Relaxed point defects in ZrSn2 (Fddd)

Each is one defect in a periodic cell, named by the atoms that it adds and removes. Nearby atoms may have rearranged, and its site needn't be the most stable one. Unless it was free, the lattice is the bulk crystal's, which may come from another functional.

One interstitial H atom (HSn8Zr4), relaxed in r2SCAN with the lattice free:
13
Lattice="-0.0091 -5.7143 -0.0257 9.7089 0.0155 0.0636 -14.5305 -0.0007 4.9028" pbc="T T T"
Sn 3.106 -5.707 0.043
Zr -0.04 -5.587 0.068
Sn 6.465 -5.583 0.084
Sn 1.574 -2.715 0.096
Sn 8.067 -2.74 0.106
Zr 4.837 -2.722 0.158
H 4.03 -4.079 1.367
Zr -7.27 -4.151 2.485
Zr -2.454 -1.326 2.517
Sn -3.906 -4.169 2.584
Sn -0.763 -4.151 2.588
Sn -5.647 -1.261 2.562
Sn 0.766 -1.299 2.585
